Relaxed point defects in GaAl3Sb4 (P-43m)

Each is one defect in a periodic cell, named by the atoms that it adds and removes. Nearby atoms may have rearranged, and its site needn't be the most stable one. Unless it was free, the lattice is the bulk crystal's, which may come from another functional.

One Ga vacancy (Al24Ga7Sb32), relaxed in r2SCAN+rVV10:
63
Lattice="12.2918 0 0 0 12.2918 0 0 0 12.2918" pbc="T T T"
Ga 6.144 0 0
Al 3.016 3.02 0.032
Ga 6.145 6.146 0
Ga 12.289 6.146 0
Al 9.271 9.273 0.033
Sb 1.39 1.396 1.396
Sb 10.902 10.902 1.39
Sb 7.692 1.528 1.528
Sb 4.599 4.602 1.53
Sb 10.76 4.599 1.528
Sb 1.524 7.694 1.528
Sb 7.688 7.691 1.531
Sb 4.594 10.764 1.527
Al 3.016 0.032 3.02
Al 0.029 3.022 3.022
Al 12.255 9.273 3.019
Al 9.271 12.259 3.018
Al 6.144 3.064 3.064
Al 3.062 6.148 3.064
Al 9.224 6.146 3.066
Al 6.141 9.228 3.063
Sb 4.599 1.53 4.602
Sb 10.76 1.528 4.599
Sb 1.53 4.601 4.601
Sb 7.676 4.612 4.612
Sb 4.609 7.68 4.612
Sb 10.761 7.689 4.603
Sb 1.524 10.764 4.597
Sb 7.688 10.761 4.601
Ga 6.145 0 6.146
Ga 12.289 0 6.146
Al 3.062 3.064 6.148
Al 9.224 3.066 6.146
Ga 0.002 6.146 6.146
Ga 6.143 6.146 6.146
Al 3.062 9.228 6.144
Al 9.224 9.226 6.146
Sb 1.524 1.528 7.694
Sb 7.688 1.531 7.691
Sb 4.609 4.612 7.68
Sb 10.761 4.603 7.689
Sb 1.53 7.69 7.69
Sb 7.676 7.68 7.68
Sb 4.599 10.762 7.69
Sb 10.76 10.764 7.693
Al 6.141 3.063 9.228
Al 3.062 6.144 9.228
Al 9.224 6.146 9.226
Al 6.144 9.228 9.228
Al 9.271 0.033 9.273
Al 12.255 3.019 9.273
Al 0.029 9.27 9.27
Al 3.016 12.26 9.272
Sb 4.594 1.527 10.764
Sb 1.524 4.597 10.764
Sb 7.688 4.601 10.761
Sb 4.599 7.69 10.762
Sb 10.76 7.693 10.764
Sb 7.692 10.764 10.764
Sb 10.902 1.39 10.902
Sb 1.39 10.895 10.895
Al 9.271 3.018 12.259
Al 3.016 9.272 12.26

Sn in place of one Sb atom (Al36Ga12Sb47Sn, charge -1), relaxed in r2SCAN+rVV10:
96
Lattice="6.1459 12.2918 6.1459 6.1459 6.1459 -12.2918 -6.1459 12.2918 -6.1459" pbc="T T T"
Al -0.004 15.376 -15.365
Sb 1.542 16.9 -13.82
Al 3.093 9.215 -12.293
Ga 0.006 12.295 -12.291
Al -3.071 15.362 -12.286
Al 3.073 15.359 -12.291
Ga -0.001 18.439 -12.308
Al 3.073 21.51 -12.305
Sb 1.54 13.828 -10.758
Sb -1.524 16.911 -10.766
Sb 4.62 16.906 -10.765
Sb 1.534 19.972 -10.764
Sb 4.613 23.053 -10.765
Sb 4.612 10.765 -10.747
Al 3.09 6.136 -9.217
Al 0.006 9.216 -9.218
Al 6.166 9.195 -9.237
Al -3.07 12.282 -9.203
Al 3.067 12.286 -9.219
Al 0.005 15.361 -9.227
Al 6.148 15.361 -9.215
Al 3.077 18.433 -9.223
Al 0.002 21.51 -9.22
Al 6.152 21.513 -9.221
Al 3.074 24.579 -9.216
Sb 4.602 7.698 -7.677
Sb 1.526 10.764 -7.67
Sb 7.658 10.766 -7.671
Sb -1.531 13.844 -7.691
Sb 4.608 13.825 -7.678
Sb 1.532 16.909 -7.683
Sb 7.681 16.904 -7.677
Sb 4.615 19.975 -7.684
Sb 1.529 23.055 -7.674
Sb 7.682 23.05 -7.674
Sb 4.613 26.119 -7.682
Al -3.072 9.231 -6.151
Ga 0.002 6.15 -6.142
Al 3.065 9.215 -6.14
Ga -6.085 12.343 -6.085
Ga -0.017 12.293 -6.146
Ga 6.15 12.296 -6.137
Al -3.091 15.341 -6.126
Al 3.071 15.364 -6.143
Al 9.224 15.361 -6.135
Ga 0.009 18.442 -6.142
Ga 6.155 18.443 -6.145
Al 3.082 21.514 -6.143
Sb 1.533 7.682 -4.607
Sb -1.529 10.756 -4.604
Sb 4.609 10.763 -4.614
Sb 1.528 13.826 -4.612
Sb 7.677 13.83 -4.605
Sn -4.591 13.852 -4.591
Sb -1.525 16.912 -4.636
Sb 4.62 16.909 -4.618
Sb 10.765 16.912 -4.633
Sb 1.542 19.976 -4.616
Sb 7.691 19.973 -4.609
Sb 4.621 23.058 -4.614
Al -0.001 3.07 -3.055
Al -3.072 6.143 -3.073
Al 3.072 6.141 -3.078
Al 0 9.214 -3.073
Al -3.101 12.302 -3.099
Al 3.069 12.288 -3.069
Al -0.014 15.364 -3.073
Al 6.149 15.368 -3.064
Al -3.072 18.417 -3.073
Al 3.075 18.433 -3.072
Al 0.011 21.507 -3.068
Sb 1.546 4.619 -1.535
Sb -1.531 7.677 -1.532
Sb 4.614 7.68 -1.539
Sb 1.527 10.761 -1.526
Sb -1.541 13.811 -1.54
Sb 4.608 13.829 -1.532
Sb 1.527 16.906 -1.534
Sb 7.679 16.911 -1.527
Sb -1.541 19.969 -1.542
Sb 4.61 19.973 -1.535
Sb 1.513 23.057 -1.528
Ga 0.001 6.133 0.002
Al 3.076 9.216 0.002
Ga 0 12.307 0
Ga 6.147 12.297 0.009
Al 3.071 15.367 0.006
Ga 0.002 18.445 0.002
Sb 1.535 7.677 1.535
Sb 4.616 10.759 1.535
Sb 1.539 13.821 1.538
Sb 7.683 13.827 1.543
Sb 4.62 16.905 1.533
Sb 1.536 19.979 1.534
Al 3.082 12.295 3.082
Sb 4.622 13.806 4.621

Sn in place of one Sb atom (Al36Ga12Sb47Sn, atomic moments summing to 0.5 μB), relaxed in r2SCAN+rVV10:
96
Lattice="6.1459 12.2918 6.1459 6.1459 6.1459 -12.2918 -6.1459 12.2918 -6.1459" pbc="T T T"
Sn 1.553 19.962 -16.883
Al 0.009 15.355 -15.357
Sb 1.551 16.878 -13.812
Al 3.097 9.198 -12.287
Ga 0.012 12.279 -12.282
Al -3.059 15.344 -12.282
Al 3.083 15.347 -12.279
Ga 0.016 18.428 -12.3
Al 3.085 21.493 -12.298
Sb 4.619 10.754 -10.753
Sb -1.519 16.893 -10.759
Sb 4.63 16.89 -10.756
Sb 1.545 19.953 -10.755
Sb 4.623 23.032 -10.76
Sb 1.538 13.81 -10.746
Al 3.097 6.12 -9.215
Al 0.013 9.197 -9.207
Al 6.175 9.216 -9.236
Al -3.067 12.265 -9.194
Al 3.075 12.278 -9.211
Al 0.004 15.353 -9.21
Al 6.158 15.351 -9.208
Al 3.086 18.419 -9.214
Al 0.016 21.497 -9.213
Al 6.16 21.497 -9.215
Al 3.083 24.56 -9.213
Sb 4.627 7.671 -7.684
Sb 1.536 10.746 -7.667
Sb 7.675 10.75 -7.663
Sb -1.535 13.816 -7.665
Sb 4.618 13.81 -7.673
Sb 1.539 16.89 -7.672
Sb 7.688 16.89 -7.668
Sb 4.623 19.958 -7.676
Sb 1.54 23.036 -7.663
Sb 7.687 23.031 -7.665
Sb 4.622 26.095 -7.676
Ga 0.013 6.131 -6.132
Al -3.063 9.208 -6.139
Al 3.086 9.207 -6.143
Ga -6.088 12.323 -6.088
Ga -0.002 12.282 -6.132
Ga 6.156 12.289 -6.132
Al 9.229 15.347 -6.132
Al -3.081 15.358 -6.113
Al 3.081 15.352 -6.134
Ga 0.018 18.434 -6.136
Ga 6.16 18.43 -6.137
Al 3.091 21.498 -6.135
Sb 1.55 7.663 -4.61
Sb -1.514 10.73 -4.599
Sb 4.626 10.744 -4.609
Sb 1.542 13.807 -4.602
Sb 7.686 13.811 -4.599
Sb -1.512 16.896 -4.615
Sb 4.629 16.891 -4.61
Sb 10.775 16.884 -4.625
Sb 1.551 19.955 -4.605
Sb 7.698 19.953 -4.603
Sb 4.629 23.037 -4.602
Al -3.061 6.122 -3.062
Al 3.085 6.131 -3.071
Al 0.017 9.2 -3.064
Al -3.085 12.288 -3.093
Al 3.083 12.272 -3.061
Al 0.002 15.347 -3.058
Al 6.157 15.353 -3.057
Al -3.06 18.414 -3.061
Al 3.083 18.413 -3.062
Al 0.016 21.493 -3.064
Al 0.01 3.052 -3.048
Sb 1.547 4.603 -1.525
Sb -1.525 7.661 -1.527
Sb 4.624 7.663 -1.53
Sb 1.54 10.744 -1.52
Sb -1.53 13.789 -1.533
Sb 4.62 13.81 -1.523
Sb 1.538 16.887 -1.52
Sb 7.692 16.891 -1.52
Sb 4.622 19.949 -1.525
Sb -1.527 19.954 -1.529
Sb 1.523 23.03 -1.517
Ga 0.013 6.136 0.009
Al 3.088 9.206 0.009
Ga 0.009 12.292 0.007
Ga 6.159 12.283 0.015
Al 3.082 15.349 0.017
Ga 0.011 18.431 0.01
Sb 1.549 7.663 1.544
Sb 4.626 10.744 1.54
Sb 1.546 13.801 1.545
Sb 4.631 16.885 1.543
Sb 1.547 19.953 1.545
Sb 7.694 13.807 1.551
Al 3.089 12.279 3.088
Sb 4.629 13.789 4.627
